Relaxed structures: Cmcm YSi(010) on P63/mmc MoSe2(0001)

4 cells of YSi(010) on 7 of MoSe2(0001), with [102] along [5-4-10]; the film is strained by +2.4% and −1.2% in the plane and −0.1% along its normal. The learned potential PET-MAD placed the film on the substrate, for up to three pairs of terminations. DFT then relaxed up to 6 Å on each side of the interface, with the rest of the substrate held and the rest of the film rigid, and the same atoms of each slab alone.

The interface (28 Mo, 56 Se, 24 Si and 24 Y atoms), relaxed in r2SCAN+rVV10:
132
Lattice="-1.655 8.5995 0 -6.6199 -5.733 0 0 0 53.76" pbc="T T F"
Se -6.615 -1.911 7.44
Se -3.305 -1.911 7.44
Se -4.96 0.955 7.44
Se -1.65 0.955 7.44
Se -6.615 3.822 7.44
Se -3.305 3.822 7.44
Se -1.65 6.688 7.44
Mo -6.617 -3.823 9.095
Mo -4.962 -0.956 9.095
Mo -1.652 -0.956 9.095
Mo -6.617 1.91 9.095
Mo -3.307 1.91 9.095
Mo -4.962 4.777 9.095
Mo -1.652 4.777 9.095
Se -6.617 -1.912 10.744
Se -3.307 -1.912 10.744
Se -4.962 0.954 10.744
Se -1.653 0.954 10.744
Se -6.617 3.821 10.744
Se -3.308 3.821 10.744
Se -1.653 6.687 10.744
Se -6.62 -3.822 14.028
Se -4.965 -0.955 14.028
Se -1.655 -0.956 14.028
Se -6.62 1.911 14.028
Se -3.31 1.911 14.028
Se -4.965 4.777 14.028
Se -1.655 4.777 14.028
Mo -6.62 -1.911 15.688
Mo -3.31 -1.911 15.688
Mo -4.965 0.956 15.688
Mo -1.655 0.955 15.688
Mo -6.62 3.822 15.688
Mo -3.31 3.822 15.688
Mo -1.655 6.689 15.688
Se -6.62 -3.822 17.347
Se -4.965 -0.955 17.347
Se -1.655 -0.956 17.347
Se -6.62 1.911 17.347
Se -3.31 1.911 17.347
Se -4.965 4.777 17.347
Se -1.655 4.777 17.347
Se -6.62 -1.911 20.591
Se -3.31 -1.911 20.591
Se -4.965 0.956 20.591
Se -1.655 0.955 20.591
Se -6.62 3.822 20.591
Se -3.31 3.822 20.591
Se -1.655 6.689 20.591
Mo -6.62 -3.822 22.251
Mo -4.965 -0.955 22.251
Mo -1.655 -0.956 22.251
Mo -6.62 1.911 22.251
Mo -3.31 1.911 22.251
Mo -4.965 4.777 22.251
Mo -1.655 4.777 22.251
Se -6.62 -1.911 23.91
Se -3.31 -1.911 23.91
Se -4.965 0.956 23.91
Se -1.655 0.955 23.91
Se -6.62 3.822 23.91
Se -3.31 3.822 23.91
Se -1.655 6.689 23.91
Se -6.604 -3.815 27.098
Se -4.963 -0.945 27.108
Se -1.654 -0.934 27.086
Se -6.609 1.909 27.079
Se -3.329 1.908 27.085
Se -4.957 4.791 27.079
Se -1.664 4.766 27.069
Mo -6.637 -1.895 28.748
Mo -1.668 0.987 28.745
Mo -6.586 3.808 28.746
Mo -3.323 3.815 28.735
Mo -1.651 6.678 28.723
Mo -3.293 -1.909 28.753
Mo -4.977 0.969 28.764
Se -6.594 -3.833 30.405
Se -1.638 -0.936 30.399
Se -6.659 1.922 30.437
Se -1.679 4.788 30.405
Se -4.944 -0.986 30.454
Se -3.312 1.914 30.458
Se -4.959 4.798 30.451
Y -3.142 4.2 32.914
Y -5.579 -2.919 32.998
Y -4.377 0.645 32.964
Y -1.848 7.802 32.969
Si -2.896 -1.864 33.768
Si -7.044 -0.431 33.775
Si -1.653 1.712 33.766
Si -5.802 3.16 33.781
Si -2.28 -0.075 35.316
Si -6.41 1.36 35.325
Si -1.037 3.505 35.32
Si -5.173 4.947 35.318
Y -6.215 -4.729 36
Y -4.968 -1.144 36.005
Y -3.72 2.433 35.994
Y -2.485 6.014 35.988
Y -2.274 -0.076 38.305
Y -6.411 1.357 38.305
Y -1.033 3.507 38.305
Y -5.17 4.94 38.305
Si -6.204 -4.735 38.975
Si -4.963 -1.152 38.975
Si -3.721 2.431 38.975
Si -2.48 6.014 38.975
Si -5.583 -2.944 40.58
Si -4.342 0.639 40.58
Si -3.101 4.223 40.58
Si -1.86 7.806 40.58
Y -2.894 -1.868 41.252
Y -7.031 -0.435 41.252
Y -1.653 1.715 41.252
Y -5.79 3.148 41.252
Y -5.584 -2.945 43.55
Y -4.343 0.638 43.55
Y -3.102 4.221 43.55
Y -1.86 7.804 43.55
Si -2.896 -1.869 44.248
Si -7.034 -0.435 44.248
Si -1.655 1.714 44.248
Si -5.792 3.148 44.248
Si -2.277 -0.078 45.83
Si -6.414 1.355 45.83
Si -1.035 3.505 45.83
Si -5.173 4.938 45.83
Y -6.206 -4.735 46.413
Y -4.965 -1.152 46.413
Y -3.724 2.431 46.413
Y -2.483 6.014 46.413

The strained slab of Cmcm YSi(010) alone (24 Si and 24 Y atoms), relaxed in r2SCAN+rVV10:
48
Lattice="-1.655 8.5995 0 -6.6199 -5.733 0 0 0 26.88" pbc="T T F"
Y -5.588 -2.937 6.808
Y -4.346 0.646 6.808
Y -3.105 4.229 6.808
Y -1.864 7.812 6.808
Si -2.898 -1.862 7.387
Si -7.036 -0.429 7.387
Si -1.657 1.721 7.387
Si -5.794 3.154 7.387
Si -2.277 -0.071 8.989
Si -6.415 1.362 8.989
Si -1.036 3.512 8.989
Si -5.174 4.946 8.989
Y -6.208 -4.729 9.664
Y -4.967 -1.146 9.664
Y -3.725 2.437 9.664
Y -2.484 6.021 9.664
Y -2.277 -0.071 11.967
Y -6.415 1.363 11.967
Y -1.036 3.513 11.967
Y -5.174 4.946 11.967
Si -6.207 -4.729 12.637
Si -4.966 -1.146 12.637
Si -3.725 2.437 12.637
Si -2.483 6.02 12.637
Si -5.587 -2.938 14.242
Si -4.345 0.645 14.242
Si -3.104 4.228 14.242
Si -1.863 7.811 14.242
Y -2.897 -1.862 14.914
Y -7.035 -0.429 14.914
Y -1.656 1.721 14.914
Y -5.793 3.154 14.914
Y -5.587 -2.939 17.212
Y -4.346 0.644 17.212
Y -3.105 4.227 17.212
Y -1.864 7.81 17.212
Si -2.9 -1.863 17.91
Si -7.037 -0.43 17.91
Si -1.658 1.72 17.91
Si -5.796 3.153 17.91
Si -2.28 -0.072 19.492
Si -6.417 1.361 19.492
Si -1.039 3.511 19.492
Si -5.176 4.944 19.492
Y -6.21 -4.729 20.075
Y -4.969 -1.146 20.075
Y -3.727 2.437 20.075
Y -2.486 6.02 20.075
